Relaxed structures: LiFeTi2O6

In LiFeTi2O6, one Li atom in 4 was replaced by Na, Zn or Cd. All runs used one cell of 40 atoms, in which the atoms and the lattice relaxed.

Na substituting for Li in LiFeTi2O6 (R3), 1 in 4, spin-polarized, not the ground state, relaxed in r2SCAN:
{"group": "R3", "cell": {"a": 10.117, "c": 13.816}, "sites": [["Fe", "3a", 0, 0, 0.7154], ["Fe", "9b", 0.1677, 0.8311, 0.0487], ["Li", "9b", 0.1655, 0.3334, 0.3304], ["Na", "3a", 0, 0, 0.998], ["O", "9b", 0.0011, 0.8388, 0.1191], ["O", "9b", 0.0079, 0.3343, 0.4484], ["O", "9b", 0.0087, 0.695, 0.9438], ["O", "9b", 0.01, 0.8363, 0.4499], ["O", "9b", 0.0104, 0.2051, 0.9415], ["O", "9b", 0.0159, 0.1553, 0.6093], ["O", "9b", 0.1659, 0.6727, 0.4511], ["O", "9b", 0.1749, 0.0266, 0.2771], ["Ti", "3a", 0, 0, 0.2176], ["Ti", "3a", 0, 0, 0.5076], ["Ti", "9b", 0.0024, 0.5017, 0.2154], ["Ti", "9b", 0.1654, 0.3336, 0.8398]]}

Na substituting for Li in LiFeTi2O6 (R3), 1 in 4, spin-polarized, not the ground state, relaxed in PBEsol:
{"group": "R3", "cell": {"a": 10.095, "c": 13.757}, "sites": [["Fe", "3a", 0, 0, 0.7162], ["Fe", "9b", 0.1679, 0.8312, 0.0495], ["Li", "9b", 0.1656, 0.3333, 0.3301], ["Na", "3a", 0, 0, 0.9967], ["O", "9b", 0.0021, 0.839, 0.1191], ["O", "9b", 0.0075, 0.3338, 0.4483], ["O", "9b", 0.0089, 0.6954, 0.9438], ["O", "9b", 0.0097, 0.8358, 0.4497], ["O", "9b", 0.0105, 0.2059, 0.9416], ["O", "9b", 0.016, 0.1552, 0.6093], ["O", "9b", 0.1666, 0.6729, 0.451], ["O", "9b", 0.1749, 0.0269, 0.2771], ["Ti", "3a", 0, 0, 0.217], ["Ti", "3a", 0, 0, 0.5083], ["Ti", "9b", 0.0025, 0.5017, 0.2149], ["Ti", "9b", 0.1656, 0.3337, 0.8405]]}

Na substituting for Li in LiFeTi2O6 (R3), 1 in 4, spin-polarized, not the ground state, relaxed in HSE06:
{"group": "R3", "cell": {"a": 10.096, "c": 13.822}, "sites": [["Fe", "3a", 0, 0, 0.7153], ["Fe", "9b", 0.1678, 0.831, 0.0486], ["Li", "9b", 0.1653, 0.3335, 0.3284], ["Na", "3a", 0, 0, 0.9971], ["O", "9b", 0.0005, 0.8385, 0.1198], ["O", "9b", 0.008, 0.3348, 0.4493], ["O", "9b", 0.0086, 0.696, 0.9436], ["O", "9b", 0.0101, 0.8367, 0.4508], ["O", "9b", 0.0102, 0.206, 0.9413], ["O", "9b", 0.0171, 0.1555, 0.6091], ["O", "9b", 0.1654, 0.6723, 0.452], ["O", "9b", 0.1747, 0.0276, 0.2769], ["Ti", "3a", 0, 0, 0.2172], ["Ti", "3a", 0, 0, 0.508], ["Ti", "9b", 0.0022, 0.5015, 0.215], ["Ti", "9b", 0.1654, 0.3336, 0.8402]]}

Zn substituting for Li in LiFeTi2O6 (R3), 1 in 4, spin-polarized, not the ground state, relaxed in PBEsol:
{"group": "R3", "cell": {"a": 10.051, "c": 13.731}, "sites": [["Fe", "3a", 0, 0, 0.7163], ["Fe", "9b", 0.1689, 0.3396, 0.0491], ["Li", "9b", 0.1673, 0.8322, 0.3327], ["O", "9b", 0.0088, 0.3351, 0.4507], ["O", "9b", 0.0091, 0.1882, 0.943], ["O", "9b", 0.0105, 0.6922, 0.9422], ["O", "9b", 0.012, 0.8371, 0.4503], ["O", "9b", 0.0162, 0.1573, 0.6101], ["O", "9b", 0.1573, 0.1555, 0.1147], ["O", "9b", 0.1644, 0.6742, 0.4496], ["O", "9b", 0.1775, 0.0257, 0.2762], ["Ti", "3a", 0, 0, 0.218], ["Ti", "3a", 0, 0, 0.5093], ["Ti", "9b", 0.0025, 0.503, 0.2151], ["Ti", "9b", 0.166, 0.8325, 0.8395], ["Zn", "3a", 0, 0, 0.9992]]}

Cd substituting for Li in LiFeTi2O6 (R3), 1 in 4, spin-polarized, not the ground state, relaxed in r2SCAN:
{"group": "R3", "cell": {"a": 10.151, "c": 13.904}, "sites": [["Cd", "3a", 0, 0, 0.9959], ["Fe", "3a", 0, 0, 0.7161], ["Fe", "9b", 0.1703, 0.3431, 0.0489], ["Li", "9b", 0.1666, 0.3349, 0.3306], ["O", "9b", 0.0003, 0.8397, 0.119], ["O", "9b", 0.0082, 0.3356, 0.4495], ["O", "9b", 0.0084, 0.6944, 0.9427], ["O", "9b", 0.0097, 0.2035, 0.941], ["O", "9b", 0.0149, 0.84, 0.4506], ["O", "9b", 0.0161, 0.1555, 0.6095], ["O", "9b", 0.1657, 0.6721, 0.4516], ["O", "9b", 0.1751, 0.026, 0.277], ["Ti", "3a", 0, 0, 0.2196], ["Ti", "3a", 0, 0, 0.509], ["Ti", "9b", 0.0057, 0.5054, 0.2143], ["Ti", "9b", 0.1656, 0.3339, 0.8392]]}

Cd substituting for Li in LiFeTi2O6 (R3), 1 in 4, spin-polarized, not the ground state, relaxed in PBEsol:
{"group": "R3", "cell": {"a": 10.119, "c": 13.829}, "sites": [["Cd", "3a", 0, 0, 0.9958], ["Fe", "3a", 0, 0, 0.7165], ["Fe", "9b", 0.1704, 0.3435, 0.0493], ["Li", "9b", 0.1672, 0.3355, 0.3306], ["O", "9b", 0.0016, 0.84, 0.119], ["O", "9b", 0.0081, 0.3348, 0.4493], ["O", "9b", 0.0093, 0.695, 0.9429], ["O", "9b", 0.0096, 0.2034, 0.9413], ["O", "9b", 0.0133, 0.8385, 0.4503], ["O", "9b", 0.0165, 0.1557, 0.6093], ["O", "9b", 0.1654, 0.6727, 0.4514], ["O", "9b", 0.1754, 0.026, 0.2771], ["Ti", "3a", 0, 0, 0.2192], ["Ti", "3a", 0, 0, 0.5099], ["Ti", "9b", 0.0053, 0.5055, 0.2137], ["Ti", "9b", 0.166, 0.3337, 0.8396]]}
